Relaxed structures: P4/mmm MnIr(112) on Pnma Nd2S3(100)

3 cells of MnIr(112) on 1 of Nd2S3(100), with [1-10] along [010]; the film is strained by +4.8% and −1.3% in the plane and −1.9% along its normal. The learned potential PET-MAD placed the film on the substrate, for up to three pairs of terminations. DFT then relaxed up to 6 Å on each side of the interface, with the rest of the substrate held and the rest of the film rigid, and the same atoms of each slab alone.

The interface (27 Ir, 27 Mn, 24 Nd and 36 S atoms), relaxed in r2SCAN+rVV10:
114
Lattice="4.0437 0 0 0 15.6202 0 0 0 48" pbc="T T F"
S 1.01 9.931 7.078
S 3.029 14.542 7.59
S 1.015 3.227 7.939
Nd 1.007 12.523 8.091
Nd 3.033 8.676 8.593
Nd 1.01 0.671 8.9
S 1.01 6.68 9.226
Nd 3.034 4.405 9.467
S 3.034 11.309 9.713
S 3.031 1.632 10.659
S 1.013 13.93 10.794
S 3.032 8.778 11.605
S 1.012 4.423 11.8
Nd 1.011 10.986 11.848
Nd 3.033 14.932 12.513
Nd 1.011 7.121 12.788
Nd 3.033 3.189 13.468
S 3.033 12.198 13.457
S 1.011 1.05 13.601
S 3.033 6.103 14.479
S 1.011 9.517 14.616
S 3.033 14.57 15.494
S 1.011 3.422 15.638
Nd 1.011 12.431 15.627
Nd 3.033 8.499 16.308
Nd 1.011 0.689 16.527
Nd 3.033 4.621 17.207
S 3.033 11.232 17.196
S 1.011 6.76 17.34
S 3.033 1.707 18.218
S 1.011 13.913 18.355
S 3.033 8.86 19.233
S 1.011 4.388 19.377
Nd 1.011 10.999 19.366
Nd 3.033 14.931 20.047
Nd 1.011 7.121 20.266
Nd 3.033 3.189 20.946
S 3.033 12.198 20.935
S 1.011 1.05 21.079
S 3.033 6.103 21.957
S 1.011 9.517 22.094
S 3.033 14.57 22.972
S 1.011 3.422 23.116
Nd 1.011 12.431 23.105
Nd 3.033 8.499 23.786
Nd 1.011 0.7 24.003
Nd 3.033 4.587 24.685
S 1.011 6.758 24.707
S 3.033 11.235 24.696
S 3.033 1.708 25.625
S 1.012 13.848 25.962
S 1.011 4.406 26.859
S 3.032 8.973 26.862
Nd 1.01 11.179 26.913
Nd 1.01 7.167 27.504
Nd 3.034 14.545 27.839
Nd 3.034 2.92 28.274
S 1.012 0.866 28.432
S 3.033 11.937 28.842
S 3.033 6.153 29.34
Ir 1.01 12.563 30.028
Mn 1.02 9.841 30.311
Ir 1.012 2.124 30.436
Mn 1.012 4.664 30.384
Ir 1.014 7.292 30.419
Mn 1.013 15.12 30.414
Mn 3.036 11.319 31.528
Ir 3.034 13.912 31.509
Mn 3.034 0.878 31.62
Ir 3.034 3.473 31.628
Ir 3.038 8.701 31.604
Mn 3.036 6.104 31.697
Mn 1.012 12.741 32.813
Ir 1.014 10.161 32.909
Ir 1.013 15.344 32.923
Mn 1.013 2.328 32.969
Ir 1.014 4.928 32.95
Mn 1.015 7.559 32.969
Ir 3.035 1.111 34.232
Mn 3.035 3.727 34.219
Ir 3.036 6.33 34.233
Mn 3.036 8.95 34.187
Ir 3.035 11.55 34.184
Mn 3.035 14.134 34.167
Ir 1.014 2.538 35.52
Mn 1.014 5.141 35.52
Ir 1.014 7.744 35.52
Mn 1.014 10.348 35.52
Ir 1.014 12.951 35.52
Mn 1.014 15.554 35.52
Mn 3.035 1.327 36.811
Ir 3.035 3.93 36.811
Mn 3.035 6.533 36.811
Ir 3.035 9.137 36.811
Mn 3.035 11.74 36.811
Ir 3.035 14.344 36.811
Ir 1.014 0.116 38.102
Mn 1.014 2.719 38.102
Ir 1.014 5.322 38.102
Mn 1.014 7.926 38.102
Ir 1.014 10.529 38.102
Mn 1.014 13.132 38.102
Ir 3.035 1.508 39.392
Mn 3.035 4.112 39.392
Ir 3.035 6.715 39.392
Mn 3.035 9.318 39.392
Ir 3.035 11.922 39.392
Mn 3.035 14.525 39.392
Mn 1.014 0.297 40.682
Ir 1.014 2.901 40.682
Mn 1.014 5.504 40.682
Ir 1.014 8.107 40.682
Mn 1.014 10.711 40.682
Ir 1.014 13.314 40.682

The strained slab of P4/mmm MnIr(112) alone (27 Ir and 27 Mn atoms), relaxed in r2SCAN+rVV10:
54
Lattice="4.0437 0 0 0 15.6202 0 0 0 24" pbc="T T F"
Mn 0.961 5.084 6.803
Mn 0.961 10.29 6.803
Mn 0.961 15.497 6.803
Ir 0.961 2.497 6.987
Ir 0.961 7.704 6.987
Ir 0.961 12.91 6.987
Ir 2.982 3.868 8.048
Ir 2.982 9.075 8.048
Ir 2.982 14.281 8.048
Mn 2.982 1.261 8.097
Mn 2.982 6.468 8.097
Mn 2.982 11.675 8.097
Ir 0.961 0.105 9.407
Mn 0.96 2.701 9.433
Ir 0.961 5.312 9.407
Mn 0.96 7.908 9.433
Ir 0.961 10.519 9.407
Mn 0.96 13.115 9.433
Ir 2.982 1.497 10.715
Mn 2.982 4.107 10.669
Ir 2.982 6.704 10.715
Mn 2.982 9.314 10.669
Ir 2.982 11.91 10.715
Mn 2.982 14.521 10.669
Mn 0.961 0.308 12
Ir 0.961 2.912 12
Mn 0.961 5.515 12
Ir 0.961 8.119 12
Mn 0.961 10.722 12
Ir 0.961 13.325 12
Mn 2.982 1.701 13.29
Ir 2.982 4.304 13.29
Mn 2.982 6.908 13.29
Ir 2.982 9.511 13.29
Mn 2.982 12.114 13.29
Ir 2.982 14.718 13.29
Ir 0.961 0.49 14.581
Mn 0.961 3.093 14.581
Ir 0.961 5.697 14.581
Mn 0.961 8.3 14.581
Ir 0.961 10.903 14.581
Mn 0.961 13.507 14.581
Ir 2.982 1.882 15.871
Mn 2.982 4.486 15.871
Ir 2.982 7.089 15.871
Mn 2.982 9.693 15.871
Ir 2.982 12.296 15.871
Mn 2.982 14.899 15.871
Mn 0.961 0.671 17.162
Ir 0.961 3.275 17.162
Mn 0.961 5.878 17.162
Ir 0.961 8.482 17.162
Mn 0.961 11.085 17.162
Ir 0.961 13.688 17.162
